Relaxed structures: P6/mmm FeSn(0001) on Fm-3m Au(111)

1 cell of FeSn(0001) on 3 of Au(111), with [2-1-10] along [1-21]; the film is strained by −4.8% and −4.8% in the plane and +5.3% along its normal. The learned potential PET-MAD placed the film on the substrate, for up to three pairs of terminations. DFT then relaxed up to 6 Å on each side of the interface, with the rest of the substrate held and the rest of the film rigid, and the same atoms of each slab alone.

The interface (15 Au, 9 Fe and 9 Sn atoms), relaxed in r2SCAN+rVV10:
33
Lattice="0 5.0357 0 -4.361 -2.5178 0 0 0 38.4" pbc="T T F"
Au -4.359 -0.842 7.279
Au -2.906 1.676 7.279
Au -1.452 4.194 7.279
Au -2.907 -0.004 9.707
Au -1.454 2.514 9.707
Au 0 5.032 9.707
Au -2.907 -1.679 12.078
Au -1.454 0.839 12.078
Au 0 3.357 12.078
Au -1.394 4.16 14.44
Au -0.044 1.643 14.453
Au -2.901 1.731 14.453
Au -2.886 -0.016 16.611
Au -4.347 2.501 17.012
Au -1.436 2.506 17.012
Sn -2.902 -0.011 19.309
Fe -0.721 1.247 19.35
Fe -2.901 2.507 19.349
Fe -0.721 3.766 19.353
Sn -4.356 2.505 21.649
Sn -1.447 2.508 21.649
Sn -2.901 -0.011 23.97
Fe -0.721 1.248 23.97
Fe -2.901 2.507 23.97
Fe -0.721 3.766 23.97
Sn -4.355 2.507 26.329
Sn -1.448 2.507 26.329
Sn -2.901 -0.011 28.687
Fe -0.721 1.248 28.687
Fe -2.901 2.507 28.687
Fe -0.721 3.766 28.687
Sn -4.355 2.507 31.046
Sn -1.448 2.507 31.046

The strained slab of P6/mmm FeSn(0001) alone (9 Fe and 9 Sn atoms), relaxed in r2SCAN+rVV10:
18
Lattice="0 5.0357 0 -4.361 -2.5178 0 0 0 25.6" pbc="T T F"
Sn -2.901 -0.009 6.358
Fe -0.72 1.25 7.04
Fe -2.902 2.508 7.041
Fe -0.719 3.769 7.019
Sn -4.355 2.509 9.302
Sn -1.448 2.508 9.304
Sn -2.901 -0.01 11.621
Fe -0.721 1.249 11.621
Fe -2.901 2.508 11.621
Fe -0.721 3.767 11.621
Sn -4.355 2.508 13.979
Sn -1.448 2.508 13.979
Sn -2.901 -0.01 16.338
Fe -0.721 1.249 16.338
Fe -2.901 2.508 16.338
Fe -0.721 3.767 16.338
Sn -4.355 2.508 18.696
Sn -1.448 2.508 18.696

The interface (15 Au, 9 Fe and 9 Sn atoms), relaxed in r2SCAN+rVV10:
33
Lattice="0 5.0357 0 -4.361 -2.5178 0 0 0 40.32" pbc="T T F"
Au -4.359 -0.842 7.247
Au -2.906 1.676 7.247
Au -1.452 4.194 7.247
Au -2.907 -0.004 9.675
Au -1.454 2.514 9.675
Au 0 5.032 9.675
Au -2.907 -1.679 12.046
Au -1.454 0.839 12.046
Au 0 3.357 12.046
Au -4.351 -0.842 14.417
Au -1.453 -0.836 14.42
Au -2.894 1.672 14.42
Au -4.356 -2.459 16.846
Au -2.847 -0.035 16.846
Au -1.507 2.49 16.852
Sn -4.352 0.829 18.973
Sn -2.893 3.356 20.742
Fe -2.899 0.837 21.238
Fe -0.713 2.1 21.236
Fe -0.712 4.613 21.234
Sn -4.347 0.837 23.485
Sn -1.44 0.834 23.477
Fe -2.897 0.831 25.779
Fe -0.716 2.09 25.779
Sn -2.897 3.348 25.779
Fe -0.716 4.607 25.779
Sn -4.35 0.831 28.138
Sn -1.443 0.831 28.138
Fe -2.897 0.831 30.496
Fe -0.716 2.09 30.496
Sn -2.897 3.348 30.496
Fe -0.716 4.607 30.496
Sn -1.443 0.831 32.855

The strained slab of P6/mmm FeSn(0001) alone (9 Fe and 9 Sn atoms), relaxed in r2SCAN+rVV10:
18
Lattice="0 5.0357 0 -4.361 -2.5178 0 0 0 28" pbc="T T F"
Sn -4.357 0.826 7.157
Sn -2.895 3.36 8.867
Fe -2.903 0.842 9.452
Fe -0.711 2.106 9.46
Fe -0.709 4.611 9.451
Sn -4.349 0.84 11.7
Sn -1.442 0.839 11.684
Fe -2.897 0.837 14
Fe -0.717 2.096 14
Sn -2.897 3.354 14
Fe -0.717 4.614 14
Sn -4.351 0.837 16.358
Sn -1.443 0.837 16.358
Fe -2.897 0.837 18.717
Fe -0.717 2.096 18.717
Sn -2.897 3.354 18.717
Fe -0.717 4.614 18.717
Sn -1.443 0.837 21.076

The interface (15 Au, 9 Fe and 9 Sn atoms), relaxed in r2SCAN+rVV10:
33
Lattice="0 5.0357 0 -4.361 -2.5178 0 0 0 38.4" pbc="T T F"
Au -4.359 -0.842 7.343
Au -2.906 1.676 7.343
Au -1.452 4.194 7.343
Au -2.907 -0.004 9.771
Au -1.454 2.514 9.771
Au 0 5.032 9.771
Au -2.907 -1.679 12.142
Au -1.454 0.839 12.142
Au 0 3.357 12.142
Au -4.348 -0.834 14.509
Au -1.442 -0.83 14.524
Au -2.891 1.688 14.509
Au -2.85 0.011 16.925
Au -0.003 0.015 16.922
Au -1.429 2.579 16.922
Sn -4.318 -0.801 19.282
Sn -2.863 1.72 19.282
Fe -3.581 -2.055 21.614
Sn -1.401 -0.796 21.597
Fe -3.582 0.463 21.611
Fe -1.401 1.722 21.614
Sn -4.305 -0.795 23.925
Sn -2.85 1.723 23.925
Fe -3.578 -2.053 26.224
Sn -1.397 -0.794 26.224
Fe -3.578 0.465 26.224
Fe -1.397 1.724 26.224
Sn -4.305 -0.794 28.582
Sn -2.851 1.724 28.582
Fe -3.578 -2.053 30.941
Sn -1.397 -0.794 30.941
Fe -3.578 0.465 30.941
Fe -1.397 1.724 30.941

The strained slab of P6/mmm FeSn(0001) alone (9 Fe and 9 Sn atoms), relaxed in r2SCAN+rVV10:
18
Lattice="0 5.0357 0 -4.361 -2.5178 0 0 0 25.6" pbc="T T F"
Sn -2.841 1.722 6.949
Sn -4.299 -0.802 6.95
Fe -3.57 -2.057 9.342
Sn -1.39 -0.798 9.278
Fe -3.57 0.461 9.338
Fe -1.39 1.72 9.342
Sn -4.297 -0.796 11.661
Sn -2.844 1.721 11.661
Fe -3.571 -2.054 13.979
Sn -1.39 -0.795 13.979
Fe -3.571 0.464 13.979
Fe -1.39 1.723 13.979
Sn -4.298 -0.795 16.338
Sn -2.844 1.723 16.338
Fe -3.571 -2.054 18.696
Sn -1.39 -0.795 18.696
Fe -3.571 0.464 18.696
Fe -1.39 1.723 18.696
